Relaxed surfaces of Pd4B (P4122)

Miller indices refer to the conventional cell with roughly a = 5.8 Å, c = 8.2 Å. A slab's termination, or an adsorbate's site, needn't be the most stable one. Unless it was free, the lattice is the bulk crystal's, which may come from another functional.

A (101) slab (16 B and 64 Pd atoms), relaxed in RPBE:
80
Lattice="5.8636 0 0 0 20.3589 0 0 0 23.8662" pbc="T T F"
Pd 0.052 7.699 8.246
Pd 1.536 0.012 8.326
Pd 4.409 0.02 8.336
Pd 0.049 2.496 8.341
Pd 1.527 5.086 8.289
Pd 4.448 5.104 8.29
Pd 3.004 7.713 8.301
Pd 1.534 10.28 8.289
Pd 4.383 10.282 8.292
Pd 0.033 12.709 8.305
Pd 1.528 15.209 8.318
Pd 0.063 17.786 8.288
Pd 3.02 17.825 8.335
Pd 2.982 2.51 8.356
Pd 2.978 12.746 8.44
Pd 4.422 15.263 8.371
B 0.031 9.47 9.396
B 0.045 19.53 9.443
B 0.017 4.157 9.507
B 3.026 4.166 9.536
B 1.554 6.898 9.475
B 5.852 14.329 9.536
B 1.601 16.932 9.5
Pd 2.915 0.853 10.716
Pd 0.06 5.953 10.692
Pd 3.002 5.957 10.713
Pd 4.428 8.535 10.671
Pd 1.503 8.572 10.726
Pd 0.006 11.106 10.722
Pd 2.907 11.104 10.702
Pd 0.048 16.116 10.74
Pd 4.424 18.645 10.712
Pd 1.509 18.662 10.745
Pd 0.022 0.84 10.755
Pd 4.455 3.348 10.832
Pd 1.514 3.352 10.782
Pd 1.502 13.569 10.76
Pd 4.384 13.588 10.79
Pd 3 16.111 10.765
B 4.313 10.23 11.918
B 4.313 20.355 11.949
Pd 4.455 6.878 13.034
Pd 1.503 1.654 13.14
Pd 1.514 6.874 13.085
Pd 0.022 9.386 13.111
Pd 2.915 9.373 13.15
Pd 1.509 11.923 13.122
Pd 0.048 14.469 13.126
Pd 3 14.474 13.101
Pd 1.502 17.016 13.106
Pd 4.384 16.998 13.076
Pd 0.006 19.479 13.145
Pd 4.428 1.691 13.195
Pd 0.06 4.273 13.174
Pd 3.002 4.269 13.153
Pd 4.424 11.94 13.154
Pd 2.907 19.481 13.164
B 3.026 6.06 14.33
B 5.852 16.256 14.33
B 1.554 3.328 14.391
B 0.017 6.069 14.359
B 0.045 11.055 14.423
B 1.601 13.653 14.366
B 0.031 0.756 14.47
Pd 2.978 17.839 15.426
Pd 0.049 7.731 15.526
Pd 2.982 7.716 15.511
Pd 1.536 10.214 15.54
Pd 4.409 10.207 15.53
Pd 3.02 12.76 15.531
Pd 4.422 15.322 15.495
Pd 1.528 15.376 15.548
Pd 0.052 2.527 15.62
Pd 3.004 2.513 15.565
Pd 1.527 5.14 15.578
Pd 4.448 5.122 15.576
Pd 0.063 12.799 15.578
Pd 0.033 17.876 15.562
Pd 1.534 20.305 15.577
Pd 4.383 20.303 15.575

A (101) slab with O added as an adsorbate (16 B, 1 O and 64 Pd atoms), relaxed in RPBE with the first 57 atoms held:
81
Lattice="5.8636 0 0 0 20.3589 0 0 0 23.8662" pbc="T T F"
Pd 1.527 5.086 7.039
Pd 4.448 5.104 7.04
Pd 0.052 7.699 6.996
Pd 1.534 10.28 7.039
Pd 4.383 10.282 7.042
Pd 0.063 17.786 7.038
Pd 1.536 0.012 7.076
Pd 4.409 0.02 7.086
Pd 0.049 2.496 7.091
Pd 2.982 2.51 7.106
Pd 3.004 7.713 7.051
Pd 0.033 12.709 7.055
Pd 1.528 15.209 7.068
Pd 4.422 15.263 7.121
Pd 3.02 17.825 7.085
Pd 2.978 12.746 7.19
B 0.031 9.47 8.146
B 1.554 6.898 8.225
B 0.045 19.53 8.193
B 0.017 4.157 8.257
B 3.026 4.166 8.286
B 5.852 14.329 8.286
B 1.601 16.932 8.25
Pd 0.06 5.953 9.442
Pd 4.428 8.535 9.421
Pd 0.022 0.84 9.505
Pd 2.915 0.853 9.466
Pd 1.514 3.352 9.532
Pd 3.002 5.957 9.463
Pd 1.503 8.572 9.476
Pd 0.006 11.106 9.472
Pd 2.907 11.104 9.452
Pd 1.502 13.569 9.51
Pd 4.384 13.588 9.54
Pd 0.048 16.116 9.49
Pd 3 16.111 9.515
Pd 4.424 18.645 9.462
Pd 1.509 18.662 9.495
Pd 4.455 3.348 9.582
B 4.313 10.23 10.668
B 4.313 20.355 10.699
Pd 1.514 6.874 11.835
Pd 4.455 6.878 11.784
Pd 4.384 16.998 11.826
Pd 1.503 1.654 11.89
Pd 4.428 1.691 11.945
Pd 0.06 4.273 11.924
Pd 3.002 4.269 11.903
Pd 0.022 9.386 11.861
Pd 2.915 9.373 11.9
Pd 1.509 11.923 11.872
Pd 4.424 11.94 11.904
Pd 0.048 14.469 11.876
Pd 3 14.474 11.851
Pd 1.502 17.016 11.856
Pd 0.006 19.479 11.895
Pd 2.907 19.481 11.914
B 1.553 3.334 13.136
B 0.015 6.068 13.113
B 3.03 6.061 13.086
B 1.604 13.635 13.117
B 5.848 16.238 13.074
B 0.021 0.772 13.225
B 0.045 11.05 13.178
Pd 4.409 15.282 14.21
Pd 2.999 17.799 14.203
Pd 3.008 2.539 14.313
Pd 1.528 5.147 14.334
Pd 4.451 5.123 14.339
Pd 0.048 7.728 14.281
Pd 2.982 7.712 14.272
Pd 1.538 10.203 14.289
Pd 4.408 10.196 14.279
Pd 3.02 12.733 14.28
Pd 0.062 12.785 14.337
Pd 1.514 15.35 14.284
Pd 5.84 17.868 14.333
Pd 4.362 20.335 14.296
Pd 1.525 0.002 14.376
Pd 0.058 2.554 14.372
O 1.597 18.564 15.431

A (101) slab with O added as an adsorbate (16 B, 1 O and 64 Pd atoms), relaxed in RPBE with the first 57 atoms held:
81
Lattice="5.8636 0 0 0 20.3589 0 0 0 23.8662" pbc="T T F"
Pd 1.527 5.086 7.039
Pd 4.448 5.104 7.04
Pd 0.052 7.699 6.996
Pd 1.534 10.28 7.039
Pd 4.383 10.282 7.042
Pd 0.063 17.786 7.038
Pd 1.536 0.012 7.076
Pd 4.409 0.02 7.086
Pd 0.049 2.496 7.091
Pd 2.982 2.51 7.106
Pd 3.004 7.713 7.051
Pd 0.033 12.709 7.055
Pd 1.528 15.209 7.068
Pd 4.422 15.263 7.121
Pd 3.02 17.825 7.085
Pd 2.978 12.746 7.19
B 0.031 9.47 8.146
B 1.554 6.898 8.225
B 0.045 19.53 8.193
B 0.017 4.157 8.257
B 3.026 4.166 8.286
B 5.852 14.329 8.286
B 1.601 16.932 8.25
Pd 0.06 5.953 9.442
Pd 4.428 8.535 9.421
Pd 0.022 0.84 9.505
Pd 2.915 0.853 9.466
Pd 1.514 3.352 9.532
Pd 3.002 5.957 9.463
Pd 1.503 8.572 9.476
Pd 0.006 11.106 9.472
Pd 2.907 11.104 9.452
Pd 1.502 13.569 9.51
Pd 4.384 13.588 9.54
Pd 0.048 16.116 9.49
Pd 3 16.111 9.515
Pd 4.424 18.645 9.462
Pd 1.509 18.662 9.495
Pd 4.455 3.348 9.582
B 4.313 10.23 10.668
B 4.313 20.355 10.699
Pd 1.514 6.874 11.835
Pd 4.455 6.878 11.784
Pd 4.384 16.998 11.826
Pd 1.503 1.654 11.89
Pd 4.428 1.691 11.945
Pd 0.06 4.273 11.924
Pd 3.002 4.269 11.903
Pd 0.022 9.386 11.861
Pd 2.915 9.373 11.9
Pd 1.509 11.923 11.872
Pd 4.424 11.94 11.904
Pd 0.048 14.469 11.876
Pd 3 14.474 11.851
Pd 1.502 17.016 11.856
Pd 0.006 19.479 11.895
Pd 2.907 19.481 11.914
B 1.554 3.338 13.149
B 0.015 6.07 13.111
B 3.025 6.063 13.082
B 1.605 13.638 13.116
B 5.853 16.23 13.07
B 0.039 0.821 13.172
B 0.041 11.053 13.178
Pd 4.411 15.289 14.222
Pd 2.983 17.784 14.244
Pd 3.003 2.516 14.301
Pd 1.521 5.15 14.333
Pd 4.446 5.128 14.329
Pd 0.045 7.735 14.273
Pd 2.977 7.717 14.265
Pd 1.535 10.211 14.288
Pd 4.403 10.199 14.275
Pd 3.019 12.74 14.284
Pd 0.062 12.793 14.332
Pd 1.537 15.353 14.287
Pd 0.033 17.814 14.32
Pd 0.042 2.57 14.376
Pd 4.516 20.295 14.435
Pd 1.407 20.299 14.453
O 2.964 19.388 15.434

A (101) slab with CO added as an adsorbate (16 B, 1 C, 1 O and 64 Pd atoms), relaxed in RPBE with the first 57 atoms held:
82
Lattice="5.8636 0 0 0 20.3589 0 0 0 23.8662" pbc="T T F"
Pd 1.527 5.086 7.039
Pd 4.448 5.104 7.04
Pd 0.052 7.699 6.996
Pd 1.534 10.28 7.039
Pd 4.383 10.282 7.042
Pd 0.063 17.786 7.038
Pd 1.536 0.012 7.076
Pd 4.409 0.02 7.086
Pd 0.049 2.496 7.091
Pd 2.982 2.51 7.106
Pd 3.004 7.713 7.051
Pd 0.033 12.709 7.055
Pd 1.528 15.209 7.068
Pd 4.422 15.263 7.121
Pd 3.02 17.825 7.085
Pd 2.978 12.746 7.19
B 0.031 9.47 8.146
B 1.554 6.898 8.225
B 0.045 19.53 8.193
B 0.017 4.157 8.257
B 3.026 4.166 8.286
B 5.852 14.329 8.286
B 1.601 16.932 8.25
Pd 0.06 5.953 9.442
Pd 4.428 8.535 9.421
Pd 0.022 0.84 9.505
Pd 2.915 0.853 9.466
Pd 1.514 3.352 9.532
Pd 3.002 5.957 9.463
Pd 1.503 8.572 9.476
Pd 0.006 11.106 9.472
Pd 2.907 11.104 9.452
Pd 1.502 13.569 9.51
Pd 4.384 13.588 9.54
Pd 0.048 16.116 9.49
Pd 3 16.111 9.515
Pd 4.424 18.645 9.462
Pd 1.509 18.662 9.495
Pd 4.455 3.348 9.582
B 4.313 10.23 10.668
B 4.313 20.355 10.699
Pd 1.514 6.874 11.835
Pd 4.455 6.878 11.784
Pd 4.384 16.998 11.826
Pd 1.503 1.654 11.89
Pd 4.428 1.691 11.945
Pd 0.06 4.273 11.924
Pd 3.002 4.269 11.903
Pd 0.022 9.386 11.861
Pd 2.915 9.373 11.9
Pd 1.509 11.923 11.872
Pd 4.424 11.94 11.904
Pd 0.048 14.469 11.876
Pd 3 14.474 11.851
Pd 1.502 17.016 11.856
Pd 0.006 19.479 11.895
Pd 2.907 19.481 11.914
B 1.556 3.336 13.142
B 0.016 6.07 13.112
B 3.029 6.062 13.085
B 1.606 13.639 13.117
B 0.001 16.234 13.061
B 0.013 0.766 13.211
B 0.044 11.052 13.177
Pd 4.412 15.337 14.22
Pd 3.012 2.527 14.313
Pd 1.527 5.145 14.332
Pd 4.452 5.124 14.335
Pd 0.049 7.731 14.278
Pd 2.982 7.715 14.268
Pd 1.539 10.213 14.289
Pd 4.407 10.203 14.278
Pd 0.065 12.795 14.332
Pd 3.03 12.757 14.282
Pd 1.516 15.362 14.287
Pd 2.961 17.844 14.256
Pd 4.388 20.332 14.321
Pd 0.062 2.528 14.369
Pd 0.005 17.905 14.35
Pd 1.566 20.334 14.386
C 1.623 18.539 15.608
O 1.592 18.51 16.796

A (101) slab with CO added as an adsorbate (16 B, 1 C, 1 O and 64 Pd atoms), relaxed in RPBE with the first 57 atoms held:
82
Lattice="5.8636 0 0 0 20.3589 0 0 0 23.8662" pbc="T T F"
Pd 1.527 5.086 7.039
Pd 4.448 5.104 7.04
Pd 0.052 7.699 6.996
Pd 1.534 10.28 7.039
Pd 4.383 10.282 7.042
Pd 0.063 17.786 7.038
Pd 1.536 0.012 7.076
Pd 4.409 0.02 7.086
Pd 0.049 2.496 7.091
Pd 2.982 2.51 7.106
Pd 3.004 7.713 7.051
Pd 0.033 12.709 7.055
Pd 1.528 15.209 7.068
Pd 4.422 15.263 7.121
Pd 3.02 17.825 7.085
Pd 2.978 12.746 7.19
B 0.031 9.47 8.146
B 1.554 6.898 8.225
B 0.045 19.53 8.193
B 0.017 4.157 8.257
B 3.026 4.166 8.286
B 5.852 14.329 8.286
B 1.601 16.932 8.25
Pd 0.06 5.953 9.442
Pd 4.428 8.535 9.421
Pd 0.022 0.84 9.505
Pd 2.915 0.853 9.466
Pd 1.514 3.352 9.532
Pd 3.002 5.957 9.463
Pd 1.503 8.572 9.476
Pd 0.006 11.106 9.472
Pd 2.907 11.104 9.452
Pd 1.502 13.569 9.51
Pd 4.384 13.588 9.54
Pd 0.048 16.116 9.49
Pd 3 16.111 9.515
Pd 4.424 18.645 9.462
Pd 1.509 18.662 9.495
Pd 4.455 3.348 9.582
B 4.313 10.23 10.668
B 4.313 20.355 10.699
Pd 1.514 6.874 11.835
Pd 4.455 6.878 11.784
Pd 4.384 16.998 11.826
Pd 1.503 1.654 11.89
Pd 4.428 1.691 11.945
Pd 0.06 4.273 11.924
Pd 3.002 4.269 11.903
Pd 0.022 9.386 11.861
Pd 2.915 9.373 11.9
Pd 1.509 11.923 11.872
Pd 4.424 11.94 11.904
Pd 0.048 14.469 11.876
Pd 3 14.474 11.851
Pd 1.502 17.016 11.856
Pd 0.006 19.479 11.895
Pd 2.907 19.481 11.914
B 0.01 16.239 13.041
B 1.552 3.329 13.143
B 0.016 6.069 13.113
B 3.027 6.06 13.085
B 1.609 13.634 13.111
B 0.025 0.76 13.217
B 0.041 11.051 13.178
Pd 2.998 2.517 14.318
Pd 1.526 5.139 14.332
Pd 4.448 5.124 14.333
Pd 0.048 7.73 14.278
Pd 2.979 7.714 14.267
Pd 1.539 10.218 14.288
Pd 4.407 10.201 14.279
Pd 0.063 12.799 14.327
Pd 3.039 12.768 14.281
Pd 1.503 15.345 14.293
Pd 4.418 15.37 14.321
Pd 2.941 17.827 14.256
Pd 1.515 20.292 14.322
Pd 4.373 20.339 14.327
Pd 0.046 2.533 14.368
Pd 5.835 17.852 14.376
C 4.259 17.084 15.627
O 4.244 17.063 16.814
